Relaxed structures from a DFT study of the ligand transfer Cl* + Al(CH3)3 → CH3* + AlCl(CH3)2, which hands CH3 to a top Mg atom (originally bonded to 5 Cl) on MgCl2(10-14)

They can include metastable forms and reference structures, such as a clean host or a free molecule. Learned potentials proposed many of the starting structures, and made any amorphous part.

A slab (AlC3Cl48H9Mg24), relaxed in r2SCAN+rVV10 with the first 18 atoms held:
85
Lattice="13.0282 0 0 -5.1109 11.9838 0 0 0 25" pbc="T T F"
Cl 9.892 1.832 6.002
Cl 6.869 3.83 6.003
Cl 3.846 5.826 6.003
Cl 0.823 7.823 6.002
Cl -2.2 9.82 6
Cl 7.805 11.818 6
Cl 5.068 1.102 6.438
Cl 2.045 3.099 6.439
Cl -0.978 5.096 6.438
Cl 9.027 7.093 6.437
Cl 6.004 9.091 6.437
Cl 2.981 11.088 6.438
Mg 7.574 1.609 6.532
Mg 4.551 3.606 6.533
Mg 1.528 5.603 6.533
Mg -1.496 7.6 6.531
Mg 8.51 9.597 6.531
Mg 5.486 11.595 6.531
Mg 4.956 0.935 8.918
Mg 1.928 2.925 8.925
Mg -1.092 4.92 8.925
Mg 8.917 6.925 8.917
Mg 5.897 8.932 8.914
Mg 2.876 10.927 8.914
Cl 2.501 0.508 8.978
Cl 7.433 1.392 8.959
Cl -0.525 2.494 8.992
Cl 4.402 3.385 8.957
Cl 9.488 4.499 8.978
Cl 1.378 5.376 8.958
Cl 6.464 6.509 8.96
Cl -1.64 7.377 8.956
Cl 3.444 8.503 8.955
Cl 8.366 9.382 8.958
Cl 0.425 10.499 8.96
Cl 5.348 11.384 8.961
Cl 4.9 0.84 11.432
Cl 1.874 2.837 11.444
Cl 6.944 3.976 11.419
Cl -1.152 4.836 11.444
Cl 3.923 5.952 11.432
Cl 8.852 6.836 11.431
Cl 0.91 7.943 11.432
Cl 5.823 8.83 11.427
Cl -2.093 9.947 11.418
Cl 2.812 10.819 11.427
Mg 2.444 0.416 11.499
Mg -0.593 2.392 11.508
Mg 9.425 4.41 11.498
Mg 6.4 6.418 11.472
Mg 3.375 8.398 11.465
Mg 0.366 10.404 11.471
Cl 9.969 1.986 11.572
Cl 7.918 11.949 11.572
Mg 6.768 3.739 13.825
Mg -2.241 9.691 13.824
Mg 3.774 5.732 13.853
Mg 0.766 7.72 13.852
Cl 2.441 0.217 14.006
Cl -0.664 2.284 13.982
Cl 9.244 4.331 14.005
Cl 6.261 6.247 13.96
Cl 3.267 8.235 13.962
Cl 0.263 10.208 13.959
Mg 9.835 1.886 14.097
Cl 5.369 11.418 14.061
Mg 7.878 11.785 14.097
Cl 7.46 1.497 14.223
Cl 8.451 9.448 14.219
Cl 4.465 3.512 14.399
Cl 1.463 5.505 14.398
Cl -1.547 7.483 14.398
H 0.474 0.705 16.126
H 10.454 2.713 16.119
Al 5.699 11.917 16.312
C 10.058 1.78 16.54
C 7.693 11.949 16.539
H 8.969 1.853 16.596
H 8.192 10.977 16.581
H 5.182 9.537 17.081
H 3.711 10.502 17.068
C 4.777 10.527 17.312
H 12.759 0.292 17.589
H 10.391 1.873 17.584
H 4.857 10.662 18.395

A slab (AlC3Cl48H9Mg24), relaxed in r2SCAN+rVV10 with the first 18 atoms held:
85
Lattice="13.0282 0 0 -5.1109 11.9838 0 0 0 25" pbc="T T F"
Cl 9.892 1.832 6.002
Cl 6.869 3.83 6.003
Cl 3.846 5.826 6.003
Cl 0.823 7.823 6.002
Cl -2.2 9.82 6
Cl 7.805 11.818 6
Cl 5.068 1.102 6.438
Cl 2.045 3.099 6.439
Cl -0.978 5.096 6.438
Cl 9.027 7.093 6.437
Cl 6.004 9.091 6.437
Cl 2.981 11.088 6.438
Mg 7.574 1.609 6.532
Mg 4.551 3.606 6.533
Mg 1.528 5.603 6.533
Mg -1.496 7.6 6.531
Mg 8.51 9.597 6.531
Mg 5.486 11.595 6.531
Mg 4.966 0.944 8.914
Mg 1.935 2.934 8.92
Mg -1.097 4.921 8.928
Mg 8.913 6.915 8.928
Mg 5.894 8.923 8.916
Cl 0.42 10.501 8.945
Mg 2.874 10.929 8.909
Cl 2.517 0.514 8.958
Cl 7.437 1.4 8.963
Cl -0.523 2.505 8.982
Cl 4.414 3.391 8.96
Cl 9.476 4.489 9.009
Cl 1.378 5.381 8.957
Cl 6.465 6.493 8.988
Cl -1.648 7.37 8.958
Cl 3.44 8.507 8.952
Cl 8.364 9.372 8.955
Cl 5.342 11.382 8.957
Cl 4.907 0.828 11.428
Cl 1.886 2.838 11.427
Cl -1.145 4.836 11.448
Cl 3.925 5.982 11.42
Cl 0.897 7.946 11.419
Cl 5.823 8.847 11.424
Cl -2.117 9.939 11.42
Cl 2.794 10.826 11.419
Cl 7.918 11.945 11.414
Mg 2.456 0.418 11.471
Mg -0.57 2.413 11.506
Mg 9.422 4.393 11.529
Mg 6.4 6.424 11.508
Cl 8.851 6.834 11.451
Mg 3.372 8.414 11.465
Mg 0.343 10.385 11.451
Cl 10.014 1.965 11.603
Cl 6.95 3.986 11.641
H 7.893 1.649 13.233
Mg 3.739 5.754 13.832
Mg 0.741 7.718 13.843
Mg -2.266 9.708 13.843
Mg 7.776 11.695 13.825
Cl 2.365 0.217 13.954
Cl -0.547 2.218 13.997
Cl 9.329 4.271 14.003
Cl 6.201 6.423 14.019
Cl 3.216 8.26 13.953
Cl 0.234 10.224 13.953
H 7.647 0.172 14.103
C 7.576 1.26 14.211
H 6.488 1.435 14.214
Mg 9.993 1.813 14.175
Cl 4.465 3.517 14.165
Mg 6.813 4.053 14.173
Cl 5.445 11.449 14.219
Cl 1.439 5.503 14.383
Cl -1.571 7.488 14.365
Cl 8.454 9.48 14.381
H 10.666 2.698 16.133
Al 8.025 1.612 16.166
Cl 7.065 3.629 16.54
C 9.974 1.959 16.557
H 10.54 1.048 16.765
H 6.151 0.138 17.078
H 2.573 11.258 17.121
C 7.218 0.25 17.29
H 9.764 2.41 17.536
H 7.312 0.472 18.357

A slab (CCl47H3Mg24), relaxed in r2SCAN+rVV10 with the first 18 atoms held:
75
Lattice="13.0282 0 0 -5.1109 11.9838 0 0 0 25" pbc="T T F"
Cl 9.892 1.832 6.002
Cl 6.869 3.83 6.003
Cl 3.846 5.826 6.003
Cl 0.823 7.823 6.002
Cl -2.2 9.82 6
Cl 7.805 11.818 6
Cl 5.068 1.102 6.438
Cl 2.045 3.099 6.439
Cl -0.978 5.096 6.438
Cl 9.027 7.093 6.437
Cl 6.004 9.091 6.437
Cl 2.981 11.088 6.438
Mg 7.574 1.609 6.532
Mg 4.551 3.606 6.533
Mg 1.528 5.603 6.533
Mg -1.496 7.6 6.531
Mg 8.51 9.597 6.531
Mg 5.486 11.595 6.531
Mg 4.957 0.936 8.926
Mg 1.941 2.938 8.92
Mg -1.087 4.938 8.92
Mg 8.918 6.925 8.924
Mg 5.892 8.919 8.916
Mg 2.866 10.918 8.916
Cl 2.506 0.516 8.987
Cl 7.431 1.386 8.959
Cl -0.508 2.521 8.97
Cl 4.413 3.389 8.958
Cl 9.494 4.507 8.986
Cl 1.389 5.392 8.956
Cl 6.465 6.499 8.981
Cl -1.64 7.389 8.956
Cl 3.438 8.494 8.971
Cl 8.362 9.378 8.958
Cl 0.416 10.496 8.98
Cl 5.338 11.37 8.957
Cl 4.899 0.844 11.442
Cl 10.012 1.959 11.447
Cl 1.887 2.858 11.436
Cl -1.138 4.857 11.436
Cl 8.857 6.837 11.441
Cl 5.823 8.823 11.437
Cl 2.806 10.816 11.437
Cl 7.874 11.976 11.447
Mg 2.438 0.429 11.515
Mg -0.557 2.445 11.485
Cl 6.971 3.947 11.464
Mg 9.442 4.412 11.517
Cl 3.937 5.943 11.458
Mg 6.413 6.395 11.501
Cl 0.896 7.952 11.458
Mg 3.367 8.384 11.483
Cl -2.13 9.959 11.464
Mg 0.342 10.406 11.5
Mg 9.97 1.586 13.86
Mg 6.883 3.716 13.893
Mg 3.805 5.717 13.882
Mg 0.735 7.744 13.882
Mg -2.313 9.788 13.893
H 5.745 10.47 13.942
H 4.356 11.392 13.909
Mg 7.545 11.795 13.861
Cl 2.312 0.273 13.973
Cl -0.646 2.312 13.987
Cl 9.347 4.234 13.974
Cl 6.305 6.244 13.98
Cl 3.27 8.237 13.969
Cl 0.245 10.245 13.98
C 5.381 11.442 14.308
Cl 7.623 1.492 14.438
Cl 4.549 3.502 14.41
Cl 1.475 5.525 14.411
Cl -1.594 7.557 14.409
Cl 8.381 9.598 14.439
H 5.255 11.289 15.388

A slab (AlC3Cl48H9Mg24), relaxed in r2SCAN+rVV10 with the first 18 atoms held:
85
Lattice="13.0282 0 0 -5.1109 11.9838 0 0 0 25" pbc="T T F"
Cl 9.892 1.832 6.002
Cl 6.869 3.83 6.003
Cl 3.846 5.826 6.003
Cl 0.823 7.823 6.002
Cl -2.2 9.82 6
Cl 7.805 11.818 6
Cl 5.068 1.102 6.438
Cl 2.045 3.099 6.439
Cl -0.978 5.096 6.438
Cl 9.027 7.093 6.437
Cl 6.004 9.091 6.437
Cl 2.981 11.088 6.438
Mg 7.574 1.609 6.532
Mg 4.551 3.606 6.533
Mg 1.528 5.603 6.533
Mg -1.496 7.6 6.531
Mg 8.51 9.597 6.531
Mg 5.486 11.595 6.531
Mg 4.956 0.935 8.919
Mg 1.928 2.925 8.925
Mg -1.092 4.921 8.925
Mg 8.918 6.925 8.918
Mg 5.897 8.932 8.914
Mg 2.876 10.928 8.915
Cl 2.501 0.508 8.978
Cl 7.433 1.392 8.959
Cl -0.525 2.495 8.991
Cl 4.402 3.385 8.957
Cl 9.488 4.5 8.979
Cl 1.378 5.376 8.958
Cl 6.464 6.509 8.96
Cl -1.64 7.377 8.956
Cl 3.444 8.503 8.955
Cl 8.367 9.383 8.958
Cl 0.425 10.499 8.961
Cl 5.348 11.384 8.961
Cl 4.9 0.84 11.432
Cl 1.873 2.837 11.444
Cl 6.944 3.978 11.42
Cl -1.152 4.835 11.444
Cl 3.924 5.953 11.435
Cl 8.852 6.837 11.431
Cl 0.91 7.943 11.435
Cl 5.823 8.831 11.427
Cl -2.092 9.947 11.42
Cl 2.812 10.82 11.427
Mg 2.444 0.416 11.5
Mg -0.594 2.391 11.506
Mg 9.425 4.41 11.499
Mg 6.4 6.419 11.474
Mg 3.375 8.399 11.466
Mg 0.366 10.404 11.473
Cl 9.968 1.986 11.573
Cl 7.918 11.948 11.573
Mg 6.768 3.741 13.827
Mg -2.241 9.693 13.827
Mg 3.777 5.735 13.856
Mg 0.768 7.723 13.856
Cl 2.441 0.219 14.006
Cl -0.664 2.285 13.98
Cl 9.245 4.331 14.006
Cl 6.263 6.248 13.961
Cl 3.269 8.238 13.964
Cl 0.264 10.211 13.96
Mg 9.836 1.886 14.097
Cl 5.37 11.418 14.063
Mg 7.878 11.786 14.097
Cl 7.46 1.498 14.224
Cl 8.453 9.449 14.225
Cl 4.466 3.514 14.402
Cl 1.465 5.507 14.4
Cl -1.546 7.486 14.402
H 0.477 0.707 16.119
H 10.475 2.712 16.119
Al 5.702 11.919 16.312
C 10.065 1.784 16.538
C 7.696 11.954 16.539
H 8.977 1.87 16.588
H 8.199 10.986 16.595
H 5.188 9.539 17.084
H 3.718 10.506 17.078
C 4.785 10.529 17.319
H 12.758 0.313 17.584
H 10.392 1.873 17.585
H 4.868 10.662 18.401

A slab (AlC3Cl48H9Mg24), relaxed in r2SCAN+rVV10 with the first 18 atoms held:
85
Lattice="13.0282 0 0 -5.1109 11.9838 0 0 0 25" pbc="T T F"
Cl 9.892 1.832 6.002
Cl 6.869 3.83 6.003
Cl 3.846 5.826 6.003
Cl 0.823 7.823 6.002
Cl -2.2 9.82 6
Cl 7.805 11.818 6
Cl 5.068 1.102 6.438
Cl 2.045 3.099 6.439
Cl -0.978 5.096 6.438
Cl 9.027 7.093 6.437
Cl 6.004 9.091 6.437
Cl 2.981 11.088 6.438
Mg 7.574 1.609 6.532
Mg 4.551 3.606 6.533
Mg 1.528 5.603 6.533
Mg -1.496 7.6 6.531
Mg 8.51 9.597 6.531
Mg 5.486 11.595 6.531
Mg 4.966 0.944 8.914
Mg 1.934 2.934 8.919
Mg -1.097 4.92 8.928
Mg 8.913 6.915 8.928
Mg 5.894 8.923 8.916
Cl 0.42 10.501 8.945
Mg 2.874 10.929 8.909
Cl 2.517 0.514 8.957
Cl 7.437 1.4 8.963
Cl -0.523 2.505 8.982
Cl 4.414 3.391 8.96
Cl 9.476 4.489 9.008
Cl 1.378 5.381 8.957
Cl 6.465 6.493 8.987
Cl -1.648 7.37 8.958
Cl 3.44 8.506 8.952
Cl 8.364 9.371 8.955
Cl 5.342 11.382 8.957
Cl 4.908 0.828 11.428
Cl 1.886 2.838 11.427
Cl -1.146 4.836 11.448
Cl 3.925 5.981 11.419
Cl 0.897 7.946 11.419
Cl 5.823 8.847 11.423
Cl -2.117 9.939 11.419
Cl 2.794 10.826 11.418
Cl 7.918 11.945 11.414
Mg 2.456 0.418 11.471
Mg -0.57 2.413 11.505
Mg 9.422 4.393 11.53
Mg 6.4 6.424 11.508
Cl 8.851 6.834 11.451
Mg 3.372 8.414 11.465
Mg 0.343 10.385 11.451
Cl 10.013 1.965 11.602
Cl 6.95 3.986 11.641
H 7.889 1.65 13.232
Mg 3.739 5.753 13.831
Mg 0.741 7.717 13.842
Mg -2.266 9.708 13.843
Mg 7.776 11.694 13.825
Cl 2.365 0.216 13.954
Cl -0.548 2.217 13.996
Cl 9.329 4.27 14.003
Cl 6.201 6.423 14.019
Cl 3.215 8.259 13.953
Cl 0.234 10.223 13.952
H 7.65 0.171 14.1
C 7.576 1.258 14.21
H 6.488 1.431 14.218
Mg 9.991 1.811 14.172
Cl 4.466 3.517 14.165
Mg 6.813 4.054 14.174
Cl 5.444 11.447 14.217
Cl 1.438 5.502 14.382
Cl -1.571 7.487 14.364
Cl 8.454 9.48 14.381
H 10.67 2.691 16.133
Al 8.027 1.61 16.165
Cl 7.066 3.627 16.54
C 9.974 1.955 16.557
H 10.538 1.043 16.766
H 6.15 0.138 17.075
H 2.571 11.255 17.117
C 7.217 0.247 17.288
H 9.764 2.407 17.535
H 7.311 0.467 18.354
